Relaxed structures from a DFT study of the etch step (*O)3Si(CH3) + HCl(g) → (*O)3SiCl + CH4(g) (HCl replacing CH3) on α-cristobalite SiO2(101) with 4.9 Si-CH3 per nm²

They can include metastable forms, forms that only their symmetry keeps from distorting, and reference structures, such as a clean host or a free molecule. Many lattices were held, and may come from another functional. Learned potentials proposed many of the starting structures, and made any amorphous part.

A slab (7 C, 1 Cl, 29 H, 56 O and 32 Si atoms), relaxed in r2SCAN+rVV10 with the first 40 atoms held:
125
Lattice="12.8567 0 0 -2.0524 12.6918 0 0 0 25" pbc="T T F"
H 7.08 2.814 6
H 3.353 5.987 6
H -0.375 9.16 6
H 8.755 12.333 6
H 1.73 0.184 6.474
H 10.859 3.357 6.474
H 7.132 6.53 6.474
H 3.405 9.703 6.474
O 5.86 1.102 7.332
O 2.133 4.275 7.332
O 11.262 7.448 7.332
O 7.535 10.621 7.332
Si 6.589 2.542 7.355
Si 2.862 5.715 7.355
Si -0.866 8.888 7.355
Si 8.264 12.061 7.355
Si 2.254 0.294 7.843
O 9.266 0.518 7.774
Si 11.383 3.467 7.843
O 5.539 3.691 7.774
Si 7.656 6.64 7.843
O 1.812 6.864 7.774
Si 3.929 9.813 7.843
O 10.942 10.037 7.774
O 0 2.816 7.898
O 9.129 5.989 7.898
O 5.402 9.162 7.898
O 1.675 12.335 7.898
Si 5.232 0.017 8.345
O 2.383 1.84 8.29
Si 1.505 3.19 8.345
O 11.512 5.013 8.29
Si 10.634 6.363 8.345
O 7.785 8.186 8.29
Si 6.907 9.536 8.345
O 4.058 11.358 8.29
O 7.806 2.577 8.414
O 4.078 5.75 8.414
O 0.351 8.923 8.414
O 9.48 12.096 8.414
Si 9.103 1.721 8.841
Si 5.376 4.894 8.843
Si 1.649 8.065 8.842
Si 10.778 11.239 8.843
O 10.41 2.672 8.868
O 6.681 5.847 8.867
O 2.954 9.02 8.868
O -0.773 12.192 8.868
O 5.274 0.636 9.841
O 1.553 3.809 9.841
O 10.681 6.982 9.841
O 6.95 10.155 9.841
O 8.891 1.122 10.324
O 5.164 4.294 10.323
O 1.436 7.456 10.318
O 10.567 10.642 10.324
Si 4.749 0.369 11.342
Si 1.033 3.54 11.344
Si 10.16 6.713 11.345
Si 6.444 9.874 11.346
O 0.293 2.106 11.373
O 9.41 5.284 11.373
O 5.685 8.455 11.382
O 1.972 11.626 11.393
O 11.028 0.597 11.796
Si 9.57 1.282 11.78
O 3.719 1.528 11.778
O 7.292 3.765 11.804
Si 5.827 4.447 11.788
O -0.009 4.696 11.772
O 3.569 6.93 11.795
Si 2.103 7.609 11.78
O 9.125 7.874 11.776
O -0.154 10.116 11.793
Si -1.62 10.79 11.787
O 5.402 11.044 11.769
O 9.709 2.828 12.226
O 5.982 5.997 12.226
O 2.26 9.161 12.203
O -1.468 12.342 12.225
Si 12.513 0.978 12.347
Si 8.774 4.157 12.349
O 5.994 0.426 12.389
O 2.252 3.584 12.409
O 11.38 6.75 12.409
Si 5.046 7.322 12.355
O 7.664 9.931 12.403
Si 1.329 10.485 12.354
O 8.609 0.519 12.839
O 4.867 3.693 12.843
O 1.142 6.861 12.839
O 10.279 10.036 12.844
Si 5.252 12.274 12.794
Si 3.561 2.731 12.864
Si -0.164 5.898 12.857
Si 8.971 9.075 12.862
C 12.398 1.538 14.099
C 8.672 4.715 14.102
C 4.935 7.884 14.104
C 1.237 11.01 14.114
H 11.603 2.283 14.195
H 7.869 5.45 14.207
H 4.197 8.686 14.192
H 0.539 11.844 14.225
H 0.466 1.989 14.465
H 9.596 5.176 14.456
H 5.882 8.27 14.485
H 2.208 11.316 14.508
C 3.384 2.099 14.581
C -0.343 5.271 14.578
C 8.785 8.454 14.582
H 12.147 0.695 14.749
H 2.557 1.394 14.681
H 11.704 4.546 14.677
H 4.618 7.057 14.746
H 7.99 7.711 14.671
H 0.869 10.18 14.726
Cl 5.011 11.578 14.699
H 8.438 3.869 14.754
H 4.301 1.583 14.882
H 0.584 4.782 14.889
H 9.718 7.986 14.909
H 3.218 2.923 15.282
H -0.535 6.095 15.272
H 8.56 9.277 15.266

A slab (7 C, 1 Cl, 29 H, 56 O and 32 Si atoms), relaxed in r2SCAN+rVV10 with the first 40 atoms held:
125
Lattice="12.8567 0 0 -2.0524 12.6918 0 0 0 25" pbc="T T F"
H 7.08 2.814 6
H 3.353 5.987 6
H -0.375 9.16 6
H 8.755 12.333 6
H 1.73 0.184 6.474
H 10.859 3.357 6.474
H 7.132 6.53 6.474
H 3.405 9.703 6.474
O 5.86 1.102 7.332
O 2.133 4.275 7.332
O 11.262 7.448 7.332
O 7.535 10.621 7.332
Si 6.589 2.542 7.355
Si 2.862 5.715 7.355
Si -0.866 8.888 7.355
Si 8.264 12.061 7.355
Si 2.254 0.295 7.843
O 9.267 0.518 7.774
Si 11.383 3.467 7.843
O 5.539 3.691 7.774
Si 7.656 6.64 7.843
O 1.812 6.864 7.774
Si 3.929 9.813 7.843
O 10.941 10.037 7.774
O 0 2.816 7.898
O 9.129 5.989 7.898
O 5.402 9.162 7.898
O 1.675 12.335 7.898
Si 5.232 0.017 8.345
O 2.383 1.84 8.29
Si 1.505 3.19 8.345
O 11.512 5.013 8.29
Si 10.634 6.363 8.345
O 7.785 8.186 8.29
Si 6.907 9.536 8.345
O 4.058 11.358 8.29
O 7.806 2.577 8.414
O 4.078 5.75 8.414
O 0.351 8.923 8.414
O 9.481 12.096 8.414
Si 9.104 1.721 8.84
Si 5.376 4.893 8.843
Si 1.648 8.065 8.842
Si 10.778 11.239 8.843
O 10.409 2.673 8.868
O 6.682 5.846 8.866
O 2.953 9.02 8.867
O -0.773 12.192 8.867
O 5.273 0.634 9.841
O 1.552 3.807 9.841
O 10.678 6.98 9.841
O 6.947 10.154 9.841
O 8.893 1.124 10.323
O 5.166 4.295 10.324
O 1.436 7.455 10.318
O 10.566 10.644 10.325
Si 4.742 0.365 11.34
Si 1.028 3.536 11.343
Si 10.155 6.71 11.344
Si 6.436 9.871 11.345
O 0.283 2.105 11.368
O 9.402 5.282 11.368
O 5.678 8.452 11.377
O 1.965 11.622 11.389
O 11.023 0.596 11.807
Si 9.565 1.282 11.782
O 3.714 1.526 11.775
O 7.287 3.762 11.812
Si 5.824 4.445 11.792
O -0.014 4.693 11.77
O 3.563 6.926 11.803
Si 2.098 7.606 11.783
O 9.121 7.873 11.773
O -0.161 10.114 11.801
Si -1.626 10.791 11.79
O 5.396 11.042 11.768
O 9.705 2.828 12.228
O 5.978 5.996 12.23
O 2.254 9.158 12.208
O -1.473 12.342 12.23
O 5.983 0.42 12.391
Si 12.509 0.98 12.351
O 2.243 3.575 12.414
Si 8.771 4.157 12.351
O 11.373 6.743 12.411
Si 5.041 7.322 12.356
O 7.654 9.926 12.404
Si 1.324 10.483 12.355
O 8.598 0.52 12.836
O 4.861 3.69 12.843
O 1.134 6.857 12.839
O 10.27 10.037 12.844
Si 5.244 12.272 12.793
Si 3.556 2.726 12.864
Si -0.17 5.893 12.857
Si 8.965 9.073 12.861
C 12.404 1.55 14.102
C 8.678 4.722 14.103
C 4.937 7.894 14.102
C 1.236 11.012 14.114
H 11.571 2.25 14.21
H 7.843 5.42 14.217
H 4.178 8.676 14.192
H 0.536 11.845 14.224
H 0.454 2.058 14.437
H 9.586 5.23 14.434
H 5.878 8.31 14.468
H 2.208 11.323 14.504
C 3.383 2.085 14.578
C -0.347 5.261 14.576
C 8.776 8.448 14.579
H 2.549 1.388 14.679
H 11.706 4.528 14.668
H 7.993 7.692 14.662
H 0.872 10.184 14.729
Cl 5.008 11.576 14.699
H 12.218 0.703 14.768
H 8.498 3.872 14.767
H 4.651 7.065 14.756
H 4.296 1.559 14.87
H 0.584 4.781 14.891
H 9.714 7.996 14.915
H 3.229 2.906 15.284
H -0.551 6.081 15.27
H 8.533 9.268 15.26
